Relaxed surfaces of InNbO3 (Fd-3m)

Miller indices refer to the conventional cell with roughly a = 10.6 Å. A slab's termination, or an adsorbate's site, needn't be the most stable one. Unless it was free, the lattice is the bulk crystal's, which may come from another functional.

A (331) slab (20 In, 20 Nb and 60 O atoms), relaxed in r2SCAN with the first 36 atoms held:
100
Lattice="7.4794 0 0 3.7397 16.3011 0 0 0 27.8293" pbc="T T F"
O 5.61 5.349 11.637
O 1.87 2.776 12.243
O 3.282 12.974 12.231
O 7.938 12.974 12.231
O 4.198 7.616 12.553
O 7.021 7.616 12.553
In 3.74 0.858 12.695
In 7.479 0.858 12.695
Nb 5.61 9.008 12.695
In 9.349 9.008 12.695
O 4.198 10.401 12.838
O 7.021 10.401 12.838
O 9.349 15.241 13.147
O 3.282 5.043 13.159
O 7.938 5.043 13.159
O 5.61 12.668 13.754
Nb 1.87 3.861 13.909
In 5.61 3.861 13.909
Nb 3.74 12.011 13.909
Nb 7.479 12.011 13.909
O 9.349 11.355 14.063
O 3.282 2.679 14.658
O 7.938 2.679 14.658
O 5.61 8.781 14.67
O 3.282 13.622 14.979
O 7.938 13.622 14.979
In 3.74 6.864 15.122
In 7.479 6.864 15.122
In 5.61 15.014 15.122
Nb 9.349 15.014 15.122
O 4.198 0.105 15.265
O 7.021 0.105 15.265
O 1.87 4.946 15.574
O 4.198 11.048 15.586
O 7.021 11.048 15.586
O 5.61 2.372 16.181
O 5.83 8.606 7.742
O 5.495 0.477 8.498
O 2.459 2.235 8.741
In 1.859 7.894 8.784
O 5.407 16.076 8.804
In 5.204 4.519 8.941
Nb 7.372 0.253 9.251
Nb 3.695 0.473 9.265
Nb 5.21 8.273 9.317
O 3.582 9.362 9.407
O 4.171 6.632 9.619
O 6.837 7.028 9.917
In 4.059 11.496 9.918
O 9.508 12.921 9.913
O 7.683 1.728 10.222
Nb 1.935 3.129 10.303
O 8.1 4.467 10.262
O 7.784 15.295 10.349
O 3.348 4.353 10.447
In 7.764 10.798 10.485
O 3.873 1.642 10.63
O 10.674 15.409 10.601
O 5.894 9.411 10.768
O 1.899 6.711 11.262
Nb 7.389 6.029 11.393
Nb 9.351 13.978 11.363
Nb 3.664 6.031 11.529
In 5.676 14.146 11.641
Nb 7.558 1.724 16.308
Nb 5.608 9.9 16.284
Nb 3.849 1.662 16.353
O 1.853 1.138 16.512
O 7.037 8.485 16.958
O 2.843 6.616 17.093
In 9.82 10.318 17.15
O 9.277 14.75 17.122
O 7.996 3.437 17.4
O 4.247 8.917 17.421
O 3.229 3.431 17.546
Nb 1.987 4.846 17.482
In 7.668 12.523 17.498
In 4.548 13.306 17.864
O 4.21 0.794 17.991
O 6.072 10.772 18.01
O 7.012 1.011 18.193
O 7.915 5.81 18.38
In 6.222 4.435 18.535
O 5.47 6.712 18.623
Nb 7.395 7.752 18.611
Nb 9.715 15.724 18.674
Nb 3.658 7.276 18.78
O 3.605 11.424 18.816
O 9.181 8.145 18.869
O 3.623 14.685 19.232
O 3.018 5.519 19.29
Nb 4.904 10.252 19.512
In 2.915 0.144 19.687
In 0.585 2.141 19.868
In 3.792 3.394 19.87
O 6.668 8.869 19.9
O 3.967 8.636 20.089
O 8.573 15.618 20.109
O 5.576 11.125 20.92
In 7.568 10.261 21.539

A (211) slab (20 In, 20 Nb and 60 O atoms), relaxed in r2SCAN with the first 40 atoms held:
100
Lattice="7.4794 0 0 0 18.3208 0 0 0 26.3907" pbc="T T F"
O 0.458 0.389 11.179
O 3.282 0.389 11.179
O 0.458 14.13 11.179
O 3.282 14.13 11.179
In 0 3.053 11.444
In 3.74 3.053 11.444
Nb 0 12.214 11.444
Nb 3.74 12.214 11.444
O 4.198 5.718 11.708
O 7.021 5.718 11.708
O 4.198 10.298 11.708
O 7.021 10.298 11.708
O 1.87 11.825 11.994
O 1.87 16.405 11.994
Nb 1.87 0 12.523
In 5.61 0 12.523
In 1.87 9.16 12.523
Nb 5.61 9.16 12.523
O 1.87 1.916 13.052
O 1.87 6.496 13.052
O 4.198 8.023 13.338
O 7.021 8.023 13.338
O 4.198 12.603 13.338
O 7.021 12.603 13.338
Nb 0 6.107 13.603
Nb 3.74 6.107 13.603
In 0 15.267 13.603
In 3.74 15.267 13.603
O 0.458 4.191 13.867
O 3.282 4.191 13.867
O 0.458 17.932 13.867
O 3.282 17.932 13.867
O 5.61 5.718 14.153
O 5.61 10.298 14.153
Nb 1.87 3.053 14.682
In 5.61 3.053 14.682
In 1.87 12.214 14.682
Nb 5.61 12.214 14.682
O 5.61 0.389 15.212
O 5.61 14.13 15.212
O 1.859 11.71 6.899
O 7.079 1.503 8.013
O 4.021 1.597 8.255
Nb 1.876 12.342 8.502
Nb 5.624 2.415 8.716
O 1.825 14.251 8.697
O 1.782 0.209 8.775
O 4.2 6.644 9.001
In 6.899 8.99 9.006
O 5.527 17.641 9.014
In 5.633 15.211 9.062
O 7.089 6.714 9.265
O 5.679 4.186 9.359
Nb 3.538 18.255 9.358
Nb 7.38 18.286 9.405
O 0.391 11.808 9.543
O 3.37 11.807 9.534
O 3.253 16.428 9.515
O 0.359 16.483 9.594
In 3.391 8.666 9.685
In 1.338 5.708 10.208
Nb 5.481 6.148 10.162
O 5.871 1.5 10.284
Nb 1.857 15.191 10.389
O 5.428 8.092 10.845
O 5.612 12.592 11.066
O 0.409 1.965 15.487
O 3.319 1.953 15.501
O 3.557 6.2 15.625
O 0.222 6.482 15.658
Nb 7.452 0.022 15.83
In 0.707 9.419 15.863
Nb 3.734 18.31 15.86
O 4.14 11.943 16.127
O 7.009 12.033 16.089
O 1.889 17.641 16.095
O 7.004 16.448 16.239
O 1.84 4.188 16.266
O 4.377 16.492 16.353
In 5.644 5.684 16.519
In 1.614 15.242 16.537
Nb 1.872 6.223 16.665
O 2.263 8.189 16.716
Nb 5.64 15.099 16.806
In 4.334 8.638 16.881
O 0.093 0.519 17.643
O 7.205 14.239 17.626
O 3.646 0.538 17.672
In 3.591 2.823 17.81
In 0.217 2.858 17.823
Nb 0.011 12.181 17.901
Nb 3.884 12.173 17.95
O 4.437 14.116 17.899
O 0.231 10.331 17.983
O 2.011 12.502 18.179
O 1.786 5.952 18.371
O 3.993 10.382 18.383
In 1.877 17.678 18.572
O 5.881 12.123 18.871
In 6.051 9.696 19.57
